Relaxed surfaces of Al2Ti (C2/m)

Miller indices refer to the conventional cell with roughly a = 9.7 Å, b = 5.6 Å, c = 8.5 Å, beta = 126.0°. A slab's termination, or an adsorbate's site, needn't be the most stable one. Unless it was free, the lattice is the bulk crystal's, which may come from another functional.

A (001) slab (16 Al and 8 Ti atoms), relaxed in r2SCAN:
24
Lattice="5.5837 0 0 -2.7919 4.8795 0 0 0 26.3909" pbc="T T F"
Al 0 3.404 7.201
Al 1.358 0.975 7.315
Al 4.225 0.975 7.315
Ti 2.792 3.437 7.549
Ti 2.792 0.12 9.61
Al -1.383 2.544 9.717
Al 1.383 2.544 9.717
Ti 0 0.085 9.863
Al -1.366 4.1 11.999
Al 1.366 4.1 11.999
Ti 2.792 1.646 12.109
Al 0 1.658 12.05
Ti 0 3.233 14.281
Al 2.792 3.221 14.341
Al 1.426 0.78 14.392
Al 4.158 0.78 14.392
Ti 2.792 4.794 16.528
Al 1.408 2.335 16.674
Al 4.175 2.335 16.674
Ti 0 4.759 16.781
Ti 0 1.443 18.841
Al -1.433 3.904 19.076
Al 1.433 3.904 19.076
Al 2.792 1.476 19.19

A (001) slab with H added as an adsorbate (16 Al, 1 H and 8 Ti atoms), relaxed in r2SCAN with the first 16 atoms held:
25
Lattice="5.5837 0 0 -2.7919 4.8795 0 0 0 26.3909" pbc="T T F"
Al 0 3.404 5.951
Al 1.358 0.975 6.065
Al 4.225 0.975 6.065
Ti 2.792 3.437 6.299
Ti 2.792 0.12 8.36
Al -1.383 2.544 8.467
Al 1.383 2.544 8.467
Ti 0 0.085 8.613
Al -1.366 4.1 10.749
Al 1.366 4.1 10.749
Al 0 1.658 10.8
Ti 2.792 1.646 10.859
Ti 0 3.233 13.031
Al 1.426 0.78 13.142
Al 4.158 0.78 13.142
Al 2.792 3.221 13.091
Ti 2.801 4.771 15.301
Al 1.406 2.336 15.439
Al 4.197 2.319 15.39
Ti -0.004 4.76 15.54
Ti 0.014 1.422 17.635
Al -1.445 3.866 17.765
Al 1.387 3.907 17.797
Al 2.802 1.482 17.893
H 1.299 0.591 18.765

A (001) slab with H added as an adsorbate (16 Al, 1 H and 8 Ti atoms), relaxed in r2SCAN with the first 16 atoms held:
25
Lattice="5.5837 0 0 -2.7919 4.8795 0 0 0 26.3909" pbc="T T F"
Al 0 3.404 5.951
Al 1.358 0.975 6.065
Al 4.225 0.975 6.065
Ti 2.792 3.437 6.299
Ti 2.792 0.12 8.36
Al -1.383 2.544 8.467
Al 1.383 2.544 8.467
Ti 0 0.085 8.613
Al -1.366 4.1 10.749
Al 1.366 4.1 10.749
Al 0 1.658 10.8
Ti 2.792 1.646 10.859
Ti 0 3.233 13.031
Al 1.426 0.78 13.142
Al 4.158 0.78 13.142
Al 2.792 3.221 13.091
Ti 2.787 4.791 15.282
Al 1.419 2.33 15.417
Al 4.183 2.334 15.418
Ti -0.013 4.752 15.557
Ti 0.049 1.447 17.601
Al -1.429 3.882 17.792
Al 1.452 3.967 17.793
Al 2.883 1.414 17.896
H 1.415 2.288 18.664

A (001) slab with N added as an adsorbate (16 Al, 1 N and 8 Ti atoms), relaxed in r2SCAN with the first 16 atoms held:
25
Lattice="5.5837 0 0 -2.7919 4.8795 0 0 0 26.3909" pbc="T T F"
Al 0 3.404 5.951
Al 1.358 0.975 6.065
Al 4.225 0.975 6.065
Ti 2.792 3.437 6.299
Ti 2.792 0.12 8.36
Al -1.383 2.544 8.467
Al 1.383 2.544 8.467
Ti 0 0.085 8.613
Al -1.366 4.1 10.749
Al 1.366 4.1 10.749
Al 0 1.658 10.8
Ti 2.792 1.646 10.859
Ti 0 3.233 13.031
Al 1.426 0.78 13.142
Al 4.158 0.78 13.142
Al 2.792 3.221 13.091
Ti 2.798 4.806 15.261
Al 1.407 2.382 15.4
Al 4.177 2.356 15.422
Ti 0.013 4.791 15.597
Al -1.424 3.886 17.633
Ti 0.106 1.507 17.74
Al 1.469 4.007 17.938
Al 2.979 1.451 18.132
N 1.454 2.309 18.705

A (001) slab with N added as an adsorbate (16 Al, 1 N and 8 Ti atoms), relaxed in r2SCAN with the first 16 atoms held:
25
Lattice="5.5837 0 0 -2.7919 4.8795 0 0 0 26.3909" pbc="T T F"
Al 0 3.404 5.951
Al 1.358 0.975 6.065
Al 4.225 0.975 6.065
Ti 2.792 3.437 6.299
Ti 2.792 0.12 8.36
Al -1.383 2.544 8.467
Al 1.383 2.544 8.467
Ti 0 0.085 8.613
Al -1.366 4.1 10.749
Al 1.366 4.1 10.749
Al 0 1.658 10.8
Ti 2.792 1.646 10.859
Ti 0 3.233 13.031
Al 1.426 0.78 13.142
Al 4.158 0.78 13.142
Al 2.792 3.221 13.091
Ti 2.792 4.811 15.261
Al 1.397 2.384 15.393
Al 4.187 2.384 15.393
Ti 0.001 4.801 15.601
Ti 0 1.432 17.708
Al 2.792 1.61 17.672
Al -1.355 3.876 17.946
Al 1.354 3.876 17.946
N 2.792 4.784 18.719
